Relaxed structures: Sr2Pt4Si3

Biaxial strain was applied to Sr2Pt4Si3 in the (100) plane. Positive strain is tensile. Indices refer to the conventional cell of the ordered crystal (I-4m2). The atoms and the rest of the lattice relaxed, so that the only stress is the imposed one.

Sr2Pt4Si3 (I-4m2), relaxed in LDA (Quantum ESPRESSO):
{"group": "I-4m2", "cell": {"a": 4.097, "c": 19.91}, "sites": [["Pt", "4e", 0, 0, 0.3096], ["Pt", "4f", 0, 0.5, 0.5001], ["Si", "2c", 0, 0.5, 0.25], ["Si", "4e", 0, 0, 0.4287], ["Sr", "4e", 0, 0, 0.1306]]}

Sr2Pt4Si3 (I-4m2), relaxed in LAK (VASP):
{"group": "I-4m2", "cell": {"a": 4.24, "c": 20.073}, "sites": [["Pt", "4e", 0, 0, 0.3106], ["Pt", "4f", 0, 0.5, 0.5021], ["Si", "2c", 0, 0.5, 0.25], ["Si", "4e", 0, 0, 0.4307], ["Sr", "4e", 0, 0, 0.1299]]}

Sr2Pt4Si3 (I-4m2), -1% biaxial strain in the (100) plane, relaxed in r2SCAN (VASP):
{"group": "Imm2", "cell": {"a": 4.137, "b": 4.227, "c": 19.904}, "sites": [["Pt", "2a", 0, 0, 0.0012], ["Pt", "2a", 0, 0, 0.499], ["Pt", "2b", 0, 0.5, 0.3099], ["Pt", "2b", 0, 0.5, 0.6908], ["Si", "2a", 0, 0, 0.749], ["Si", "2b", 0, 0.5, 0.43], ["Si", "2b", 0, 0.5, 0.5712], ["Sr", "2b", 0, 0.5, 0.1299], ["Sr", "2b", 0, 0.5, 0.8691]]}

Sr2Pt4Si3 (I-4m2), -1% biaxial strain in the (100) plane, relaxed in PBEsol (VASP):
{"group": "Imm2", "cell": {"a": 4.098, "b": 4.188, "c": 19.854}, "sites": [["Pt", "2a", 0, 0, 0.3094], ["Pt", "2a", 0, 0, 0.6913], ["Pt", "2b", 0, 0.5, 0.0007], ["Pt", "2b", 0, 0.5, 0.4996], ["Si", "2a", 0, 0, 0.4293], ["Si", "2a", 0, 0, 0.5719], ["Si", "2b", 0, 0.5, 0.7489], ["Sr", "2a", 0, 0, 0.13], ["Sr", "2a", 0, 0, 0.869]]}

Sr2Pt4Si3 (I-4m2), -2% biaxial strain in the (100) plane, relaxed in r2SCAN (VASP):
{"group": "Imm2", "cell": {"a": 4.095, "b": 4.278, "c": 19.703}, "sites": [["Pt", "2a", 0, 0, 0.3096], ["Pt", "2a", 0, 0, 0.6919], ["Pt", "2b", 0, 0.5, 0.0019], ["Pt", "2b", 0, 0.5, 0.4984], ["Si", "2a", 0, 0, 0.4302], ["Si", "2a", 0, 0, 0.5723], ["Si", "2b", 0, 0.5, 0.7478], ["Sr", "2a", 0, 0, 0.1294], ["Sr", "2a", 0, 0, 0.8685]]}

Sr2Pt4Si3 (I-4m2), -2% biaxial strain in the (100) plane, relaxed in PBEsol (VASP):
{"group": "Imm2", "cell": {"a": 4.057, "b": 4.237, "c": 19.653}, "sites": [["Pt", "2a", 0, 0, 0.0013], ["Pt", "2a", 0, 0, 0.4992], ["Pt", "2b", 0, 0.5, 0.3092], ["Pt", "2b", 0, 0.5, 0.6924], ["Si", "2a", 0, 0, 0.7477], ["Si", "2b", 0, 0.5, 0.4294], ["Si", "2b", 0, 0.5, 0.573], ["Sr", "2b", 0, 0.5, 0.1295], ["Sr", "2b", 0, 0.5, 0.8685]]}

Sr2Pt4Si3 (I-4m2), -3% biaxial strain in the (100) plane, relaxed in r2SCAN (VASP):
{"group": "Imm2", "cell": {"a": 4.053, "b": 4.33, "c": 19.502}, "sites": [["Pt", "2a", 0, 0, 0.0028], ["Pt", "2a", 0, 0, 0.4976], ["Pt", "2b", 0, 0.5, 0.3093], ["Pt", "2b", 0, 0.5, 0.6931], ["Si", "2a", 0, 0, 0.7466], ["Si", "2b", 0, 0.5, 0.4305], ["Si", "2b", 0, 0.5, 0.5734], ["Sr", "2b", 0, 0.5, 0.1286], ["Sr", "2b", 0, 0.5, 0.868]]}

Sr2Pt4Si3 (I-4m2), -3% biaxial strain in the (100) plane, relaxed in PBEsol (VASP):
{"group": "Imm2", "cell": {"a": 4.016, "b": 4.288, "c": 19.453}, "sites": [["Pt", "2a", 0, 0, 0.002], ["Pt", "2a", 0, 0, 0.4986], ["Pt", "2b", 0, 0.5, 0.3089], ["Pt", "2b", 0, 0.5, 0.6937], ["Si", "2a", 0, 0, 0.7464], ["Si", "2b", 0, 0.5, 0.4296], ["Si", "2b", 0, 0.5, 0.574], ["Sr", "2b", 0, 0.5, 0.1288], ["Sr", "2b", 0, 0.5, 0.868]]}

Sr2Pt4Si3 (I-4m2), -3% biaxial strain in the (100) plane, relaxed in LDA (Quantum ESPRESSO):
{"group": "Imm2", "cell": {"a": 3.974, "b": 4.245, "c": 19.313}, "sites": [["Pt", "2a", 0, 0, 0.0016], ["Pt", "2a", 0, 0, 0.4991], ["Pt", "2b", 0, 0.5, 0.3088], ["Pt", "2b", 0, 0.5, 0.6938], ["Si", "2a", 0, 0, 0.7464], ["Si", "2b", 0, 0.5, 0.4292], ["Si", "2b", 0, 0.5, 0.5743], ["Sr", "2b", 0, 0.5, 0.1288], ["Sr", "2b", 0, 0.5, 0.868]]}

Sr2Pt4Si3 (I-4m2), -3% biaxial strain in the (100) plane, relaxed in LAK (VASP):
{"group": "Imm2", "cell": {"a": 4.112, "b": 4.407, "c": 19.479}, "sites": [["Pt", "2a", 0, 0, 0.3098], ["Pt", "2a", 0, 0, 0.6926], ["Pt", "2b", 0, 0.5, 0.0047], ["Pt", "2b", 0, 0.5, 0.4954], ["Si", "2a", 0, 0, 0.4321], ["Si", "2a", 0, 0, 0.5726], ["Si", "2b", 0, 0.5, 0.7465], ["Sr", "2a", 0, 0, 0.128], ["Sr", "2a", 0, 0, 0.8685]]}

Sr2Pt4Si3 (I-4m2), -3% biaxial strain in the (100) plane, other dimensions held, relaxed in r2SCAN (VASP):
{"group": "Imm2", "cell": {"a": 4.053, "b": 4.179, "c": 19.502}, "sites": [["Pt", "2a", 0, 0, 0.001], ["Pt", "2a", 0, 0, 0.4993], ["Pt", "2b", 0, 0.5, 0.3088], ["Pt", "2b", 0, 0.5, 0.6923], ["Si", "2a", 0, 0, 0.7483], ["Si", "2b", 0, 0.5, 0.4292], ["Si", "2b", 0, 0.5, 0.5726], ["Sr", "2b", 0, 0.5, 0.1299], ["Sr", "2b", 0, 0.5, 0.8686]]}

Sr2Pt4Si3 (I-4m2), -3% biaxial strain in the (100) plane, other dimensions held, relaxed in PBEsol (VASP):
{"group": "Imm2", "cell": {"a": 4.016, "b": 4.14, "c": 19.453}, "sites": [["Pt", "2a", 0, 0, 0.0006], ["Pt", "2a", 0, 0, 0.4997], ["Pt", "2b", 0, 0.5, 0.3084], ["Pt", "2b", 0, 0.5, 0.6928], ["Si", "2a", 0, 0, 0.7482], ["Si", "2b", 0, 0.5, 0.4285], ["Si", "2b", 0, 0.5, 0.5733], ["Sr", "2b", 0, 0.5, 0.1299], ["Sr", "2b", 0, 0.5, 0.8686]]}
